Relaxed structures from a DFT study of Bi on Hf's site at the I2 stacking fault on (0001) in Hf (P63/mmc)

They can include metastable forms and reference structures, such as a clean host or a free molecule. Learned potentials proposed many of the starting structures, and made any amorphous part.

A guest at one site (BiHf119), relaxed in r2SCAN:
120
Lattice="9.5955 -5.54 0 0 11.08 0 -1.5993 -0.9233 25.3368" pbc="T T T"
Hf 6.397 -3.693 2.466
Hf 1.596 -0.921 2.467
Hf 4.799 -0.922 2.472
Hf 7.995 -0.923 2.471
Hf 0 1.843 2.467
Hf 3.2 1.847 2.465
Hf 6.398 1.845 2.471
Hf 1.601 4.618 2.472
Hf 4.797 4.618 2.471
Hf 8 4.619 2.468
Hf 0.001 7.386 2.466
Hf 3.198 7.386 2.471
Hf 4.787 -2.765 4.987
Hf 7.992 -2.769 4.991
Hf 0 0 5.026
Hf 3.201 0.002 4.993
Hf 6.396 -0.001 4.995
Hf 1.603 2.771 4.993
Hf 4.808 2.776 4.987
Hf 7.996 2.765 4.991
Hf -0.001 5.528 4.987
Hf 3.198 5.54 4.995
Hf 6.393 5.542 4.991
Hf 1.598 8.306 4.991
Hf 6.361 -3.672 7.495
Hf 1.601 -0.925 7.493
Hf 4.786 -0.912 7.524
Hf 7.992 -0.94 7.524
Hf 0 1.849 7.493
Hf 3.236 1.868 7.494
Hf 6.414 1.852 7.524
Hf 1.603 4.6 7.524
Hf 4.811 4.628 7.524
Hf 7.994 4.615 7.493
Hf 0 7.345 7.495
Hf 3.182 7.391 7.524
Hf 4.795 -2.77 10.077
Hf 7.972 -2.751 10.065
Bi 0 0 10.116
Hf 3.223 0.009 10.067
Hf 6.396 0 10.07
Hf 7.991 2.742 10.065
Hf 1.619 2.787 10.067
Hf 4.798 2.77 10.077
Hf -0.001 5.538 10.077
Hf 3.198 5.54 10.07
Hf 6.371 5.549 10.065
Hf 1.603 8.28 10.065
Hf 6.421 -1.854 12.637
Hf 4.78 0.91 12.637
Hf 7.995 0.949 12.637
Hf 3.178 3.685 12.637
Hf 4.819 6.449 12.637
Hf 1.605 6.488 12.637
Hf 7.975 -4.602 12.684
Hf 3.248 -1.872 12.678
Hf 1.625 0.938 12.683
Hf 0.003 3.749 12.678
Hf 6.351 3.667 12.678
Hf 0.002 9.207 12.684
Hf 6.403 -3.697 15.176
Hf 1.599 -0.923 15.171
Hf 4.804 -0.925 15.193
Hf 7.994 -0.917 15.194
Hf 0 1.846 15.171
Hf 3.192 1.843 15.177
Hf 6.392 1.841 15.193
Hf 1.601 4.623 15.193
Hf 4.79 4.616 15.193
Hf 7.996 4.617 15.17
Hf 0 7.393 15.176
Hf 3.203 7.382 15.194
Hf 7.998 -4.617 17.723
Hf 3.197 -1.844 17.727
Hf 6.397 -1.847 17.721
Hf 1.599 0.923 17.723
Hf 4.799 0.925 17.721
Hf 7.998 0.923 17.721
Hf 0.001 3.691 17.727
Hf 3.2 3.694 17.721
Hf 6.4 3.695 17.728
Hf 1.599 6.463 17.721
Hf 4.798 6.465 17.721
Hf 0.001 9.235 17.723
Hf 6.395 -3.694 20.235
Hf 1.598 -0.923 20.239
Hf 4.796 -0.924 20.237
Hf 7.996 -0.925 20.237
Hf -0.001 1.845 20.239
Hf 3.198 1.846 20.235
Hf 6.396 1.846 20.237
Hf 1.598 4.616 20.237
Hf 4.797 4.617 20.237
Hf 7.995 4.616 20.238
Hf -0.001 7.385 20.235
Hf 3.197 7.387 20.237
Hf 7.996 -4.616 22.764
Hf 3.2 -1.846 22.765
Hf 6.397 -1.846 22.764
Hf 1.6 0.924 22.763
Hf 4.799 0.923 22.764
Hf 7.997 0.923 22.763
Hf 0.001 3.695 22.765
Hf 3.198 3.694 22.764
Hf 6.396 3.693 22.766
Hf 1.599 6.463 22.764
Hf 4.798 6.464 22.763
Hf 0.001 9.232 22.764
Hf 6.395 -3.694 25.283
Hf 1.599 -0.924 25.285
Hf 4.797 -0.924 25.283
Hf 7.995 -0.925 25.281
Hf -0.001 1.847 25.285
Hf 3.199 1.847 25.281
Hf 6.396 1.845 25.283
Hf 1.598 4.617 25.283
Hf 4.796 4.617 25.283
Hf 7.995 4.616 25.282
Hf -0.001 7.385 25.283
Hf 3.197 7.386 25.281

A guest at one site (BiHf119), relaxed in r2SCAN:
120
Lattice="9.5955 -5.54 0 0 11.08 0 -1.5993 -0.9233 25.3368" pbc="T T T"
Hf 6.399 -3.692 2.471
Hf 1.602 -0.919 2.469
Hf 4.797 -0.918 2.469
Hf 8.008 -0.929 2.472
Hf 0.005 1.847 2.469
Hf 3.199 1.847 2.504
Hf 6.395 1.847 2.469
Hf 1.603 4.614 2.469
Hf 4.797 4.615 2.469
Hf 7.987 4.611 2.471
Hf 0.002 7.388 2.471
Hf 3.2 7.4 2.472
Hf 8.012 -2.79 4.984
Hf 4.807 -2.747 4.983
Hf -0.042 -0.024 4.972
Hf 3.198 -0.006 4.969
Hf 6.436 -0.024 4.973
Hf 7.979 2.75 4.983
Hf 1.593 2.772 4.969
Hf 4.802 2.772 4.969
Hf 0.025 5.536 4.983
Hf 6.371 5.535 4.983
Hf 3.198 5.586 4.973
Hf 1.59 8.334 4.984
Hf 6.398 -3.693 7.522
Hf 8.045 -0.95 7.53
Hf 1.551 -0.927 7.523
Hf 4.847 -0.928 7.522
Hf -0.027 1.807 7.523
Hf 6.426 1.807 7.521
Hf 7.95 4.59 7.529
Hf 1.62 4.662 7.522
Hf 4.778 4.661 7.521
Hf 0.001 7.387 7.522
Hf 3.199 7.442 7.53
Bi 3.198 1.847 7.572
Hf 8.011 -2.792 10.088
Hf 4.807 -2.746 10.088
Hf -0.055 -0.032 10.098
Hf 3.198 -0.027 10.112
Hf 6.449 -0.031 10.098
Hf 7.978 2.748 10.087
Hf 1.575 2.783 10.112
Hf 4.82 2.783 10.112
Hf 0.026 5.536 10.088
Hf 6.369 5.535 10.087
Hf 3.197 5.601 10.098
Hf 1.588 8.334 10.088
Hf 3.198 -1.837 12.627
Hf 1.598 0.923 12.619
Hf 4.798 0.923 12.618
Hf 0.008 3.688 12.627
Hf 3.199 3.693 12.618
Hf 6.39 3.689 12.627
Hf 7.991 -4.617 12.653
Hf 6.401 -1.849 12.653
Hf 8 0.922 12.652
Hf 1.599 6.468 12.653
Hf 4.799 6.467 12.652
Hf -0.003 9.229 12.653
Hf 6.396 -3.694 15.198
Hf 1.599 -0.923 15.185
Hf 4.795 -0.923 15.185
Hf 7.998 -0.926 15.194
Hf 0 1.846 15.185
Hf 3.197 1.846 15.174
Hf 6.394 1.847 15.185
Hf 1.599 4.614 15.185
Hf 4.796 4.614 15.185
Hf 7.992 4.614 15.193
Hf -0.001 7.386 15.198
Hf 3.197 7.389 15.194
Hf 7.999 -4.617 17.72
Hf 3.199 -1.846 17.717
Hf 6.398 -1.845 17.72
Hf 1.601 0.924 17.713
Hf 4.799 0.924 17.714
Hf 7.996 0.924 17.72
Hf 0.001 3.694 17.717
Hf 3.2 3.694 17.714
Hf 6.398 3.694 17.717
Hf 1.601 6.463 17.72
Hf 4.798 6.462 17.72
Hf 0.001 9.235 17.72
Hf 6.396 -3.694 20.238
Hf 1.599 -0.923 20.235
Hf 4.796 -0.923 20.234
Hf 7.996 -0.924 20.237
Hf 0 1.846 20.235
Hf 3.198 1.846 20.233
Hf 6.395 1.846 20.235
Hf 1.599 4.615 20.234
Hf 4.796 4.615 20.235
Hf 7.995 4.616 20.238
Hf -0.001 7.386 20.238
Hf 3.198 7.387 20.237
Hf 7.998 -4.615 22.763
Hf 3.199 -1.845 22.762
Hf 6.397 -1.846 22.761
Hf 1.6 0.924 22.759
Hf 4.799 0.924 22.762
Hf 7.997 0.925 22.762
Hf 0.001 3.693 22.762
Hf 3.2 3.694 22.762
Hf 6.398 3.694 22.761
Hf 1.6 6.463 22.761
Hf 4.8 6.463 22.762
Hf 0.002 9.234 22.763
Hf 6.397 -3.694 25.279
Hf 1.599 -0.918 25.278
Hf 4.798 -0.924 25.278
Hf 7.996 -0.923 25.279
Hf 0.004 1.844 25.278
Hf 3.194 1.844 25.278
Hf 6.397 1.846 25.279
Hf 1.599 4.618 25.278
Hf 4.797 4.617 25.279
Hf 7.995 4.616 25.278
Hf -0.001 7.387 25.279
Hf 3.198 7.386 25.279

A guest at one site (BiHf119), relaxed in r2SCAN:
120
Lattice="9.5955 -5.54 0 0 11.08 0 -1.5993 -0.9233 25.3368" pbc="T T T"
Hf 6.397 -3.693 2.475
Hf 1.565 -0.913 2.475
Hf 4.833 -0.914 2.474
Hf 8.027 -0.941 2.474
Hf -0.009 1.812 2.475
Bi 3.198 1.846 2.473
Hf 6.406 1.812 2.474
Hf 1.625 4.642 2.474
Hf 4.772 4.642 2.474
Hf 7.966 4.599 2.474
Hf 0.001 7.387 2.475
Hf 3.199 7.422 2.474
Hf 8.016 -2.789 4.999
Hf 4.801 -2.744 5
Hf -0.041 -0.024 5.018
Hf 3.197 -0.009 5.033
Hf 6.434 -0.023 5.018
Hf 1.59 2.773 5.033
Hf 4.805 2.774 5.033
Hf 7.974 2.751 4.999
Hf 0.025 5.53 5
Hf 6.369 5.53 4.999
Hf 3.197 5.584 5.018
Hf 1.593 8.336 4.999
Hf 6.398 -3.693 7.527
Hf 1.6 -0.919 7.533
Hf 4.798 -0.92 7.534
Hf 8.008 -0.929 7.532
Hf 0.004 1.846 7.533
Hf 3.2 1.847 7.506
Hf 6.397 1.846 7.534
Hf 1.603 4.615 7.534
Hf 4.797 4.617 7.534
Hf 7.986 4.611 7.532
Hf 0.001 7.387 7.527
Hf 3.199 7.4 7.532
Hf 4.799 -2.775 10.076
Hf 7.99 -2.77 10.076
Hf -0.001 -0.001 10.083
Hf 3.199 0.003 10.083
Hf 6.397 -0.001 10.082
Hf 1.602 2.769 10.083
Hf 4.795 2.768 10.083
Hf 8.001 2.77 10.077
Hf -0.004 5.544 10.076
Hf 3.198 5.54 10.082
Hf 6.399 5.544 10.077
Hf 1.597 8.305 10.076
Hf 7.997 -4.616 12.641
Hf 3.199 -1.846 12.64
Hf 6.398 -1.846 12.641
Hf 1.6 0.924 12.643
Hf 4.798 0.924 12.643
Hf 7.996 0.924 12.641
Hf 0 3.693 12.64
Hf 3.199 3.693 12.643
Hf 6.399 3.695 12.641
Hf 1.6 6.463 12.641
Hf 4.798 6.463 12.641
Hf 0.001 9.234 12.641
Hf 6.396 -3.694 15.183
Hf 1.599 -0.926 15.183
Hf 4.796 -0.925 15.182
Hf 7.995 -0.924 15.182
Hf -0.002 1.848 15.183
Hf 3.199 1.847 15.185
Hf 6.397 1.847 15.183
Hf 1.597 4.616 15.182
Hf 4.798 4.617 15.183
Hf 7.997 4.617 15.183
Hf -0.001 7.386 15.183
Hf 3.198 7.386 15.182
Hf 7.997 -4.616 17.717
Hf 3.2 -1.846 17.717
Hf 6.399 -1.846 17.716
Hf 1.6 0.924 17.713
Hf 4.8 0.924 17.717
Hf 7.998 0.924 17.716
Hf 0.001 3.694 17.717
Hf 3.2 3.695 17.717
Hf 6.398 3.694 17.715
Hf 1.601 6.465 17.716
Hf 4.8 6.464 17.716
Hf 0.001 9.233 17.717
Hf 6.394 -3.693 20.232
Hf 1.598 -0.921 20.227
Hf 4.798 -0.925 20.229
Hf 7.994 -0.922 20.232
Hf 0.002 1.845 20.227
Hf 3.194 1.844 20.227
Hf 6.398 1.847 20.232
Hf 1.598 4.618 20.229
Hf 4.798 4.618 20.232
Hf 7.994 4.615 20.229
Hf -0.001 7.384 20.232
Hf 3.198 7.384 20.232
Hf 8 -4.618 22.757
Hf 6.411 -1.853 22.764
Hf 3.2 -1.843 22.756
Hf 1.599 0.923 22.784
Hf 4.798 0.922 22.757
Hf 7.998 0.924 22.765
Hf 0.004 3.692 22.756
Hf 3.197 3.694 22.757
Hf 6.385 3.686 22.764
Hf 1.6 6.478 22.764
Hf 4.799 6.464 22.765
Hf 0.001 9.237 22.757
Hf 1.598 -0.933 25.245
Hf -0.009 1.85 25.245
Hf 3.205 1.85 25.244
Hf 3.205 -3.664 25.278
Hf 6.419 -3.715 25.279
Hf 4.834 -0.945 25.26
Hf 6.374 1.824 25.279
Hf -1.57 4.608 25.278
Hf 4.767 4.608 25.279
Hf 7.958 4.594 25.26
Hf 1.598 4.659 25.26
Hf -0.008 7.416 25.279

A guest at one site (BiHf119), relaxed in r2SCAN:
120
Lattice="9.5955 -5.54 0 0 11.08 0 -1.5993 -0.9233 25.3368" pbc="T T T"
Hf 6.36 -3.671 2.499
Hf 7.991 -0.952 2.48
Hf 1.608 -0.927 2.514
Hf 4.777 -0.903 2.479
Hf 0.001 1.857 2.514
Hf 3.238 1.869 2.499
Hf 6.426 1.856 2.479
Hf 1.606 4.588 2.479
Hf 4.821 4.637 2.479
Hf 7.989 4.612 2.515
Hf 0.001 7.344 2.499
Hf 3.171 7.396 2.48
Hf 4.783 -2.763 4.995
Hf 7.994 -2.773 5
Hf 0 0 4.973
Hf 3.196 0.001 4.999
Hf 6.395 -0.001 4.992
Hf 1.599 2.768 4.999
Hf 4.81 2.777 4.995
Hf 7.997 2.768 4.999
Hf -0.001 5.524 4.995
Hf 3.197 5.539 4.992
Hf 6.396 5.542 4.999
Hf 1.595 8.309 5
Hf 6.396 -3.692 7.537
Hf 1.598 -0.922 7.537
Hf 4.801 -0.923 7.534
Hf 7.996 -0.92 7.534
Hf 0.001 1.845 7.537
Hf 3.2 1.848 7.536
Hf 6.396 1.844 7.534
Hf 1.601 4.62 7.534
Hf 4.795 4.617 7.534
Hf 7.999 4.618 7.537
Hf 0.001 7.385 7.537
Hf 3.201 7.385 7.534
Hf 4.799 -2.771 10.076
Hf 7.996 -2.771 10.073
Hf -0.001 0 10.076
Hf 3.198 -0.001 10.073
Hf 6.397 0 10.076
Hf 1.598 2.77 10.073
Hf 4.793 2.767 10.075
Hf 7.995 2.769 10.073
Hf -0.001 5.541 10.076
Hf 3.198 5.54 10.076
Hf 6.396 5.539 10.073
Hf 1.598 8.311 10.073
Hf 7.997 -4.616 12.638
Hf 3.2 -1.847 12.639
Hf 6.397 -1.846 12.639
Hf 1.599 0.923 12.638
Hf 4.798 0.924 12.639
Hf 7.997 0.924 12.639
Hf 0.001 3.695 12.639
Hf 3.199 3.694 12.639
Hf 6.398 3.694 12.639
Hf 1.6 6.463 12.639
Hf 4.799 6.464 12.639
Hf 0 9.234 12.638
Hf 6.396 -3.694 15.182
Hf 1.599 -0.924 15.182
Hf 4.797 -0.924 15.181
Hf 7.995 -0.924 15.181
Hf 0 1.846 15.182
Hf 3.198 1.846 15.181
Hf 6.395 1.845 15.182
Hf 1.598 4.616 15.181
Hf 4.795 4.615 15.182
Hf 7.995 4.616 15.177
Hf -0.001 7.386 15.182
Hf 3.197 7.386 15.181
Hf 7.997 -4.62 17.71
Hf 3.201 -1.846 17.714
Hf 6.397 -1.845 17.714
Hf 1.602 0.925 17.711
Hf 4.798 0.922 17.714
Hf 7.997 0.922 17.711
Hf 0.002 3.695 17.714
Hf 3.198 3.694 17.714
Hf 6.401 3.696 17.71
Hf 1.601 6.463 17.714
Hf 4.797 6.465 17.711
Hf -0.002 9.236 17.71
Hf 6.396 -3.697 20.23
Hf 1.595 -0.922 20.231
Hf 4.796 -0.924 20.238
Hf 7.995 -0.938 20.235
Hf -0.001 1.843 20.231
Hf 6.398 1.847 20.23
Hf 3.21 1.853 20.235
Hf 1.598 4.616 20.238
Hf 4.799 4.618 20.23
Hf -0.004 7.388 20.23
Hf 3.185 7.393 20.235
Hf 7.996 4.616 20.257
Hf 7.998 -4.609 22.725
Hf 1.639 0.946 22.74
Hf 7.997 0.881 22.741
Hf 6.391 3.69 22.725
Hf 4.762 6.485 22.741
Hf 0.008 9.231 22.725
Hf 6.391 -1.876 22.758
Hf 3.177 -1.826 22.759
Hf 4.829 0.934 22.759
Hf 0.008 3.664 22.759
Hf 3.223 3.715 22.759
Hf 1.571 6.473 22.758
Hf 6.362 -3.704 25.284
Hf 7.996 -0.958 25.283
Hf 1.606 -0.888 25.284
Hf 4.797 -0.924 25.283
Hf 0.034 1.835 25.284
Hf 6.424 1.823 25.284
Hf 3.228 1.864 25.283
Hf 1.599 4.617 25.283
Bi 7.996 4.617 25.289
Hf 4.791 4.652 25.284
Hf -0.026 7.362 25.284
Hf 3.168 7.403 25.283
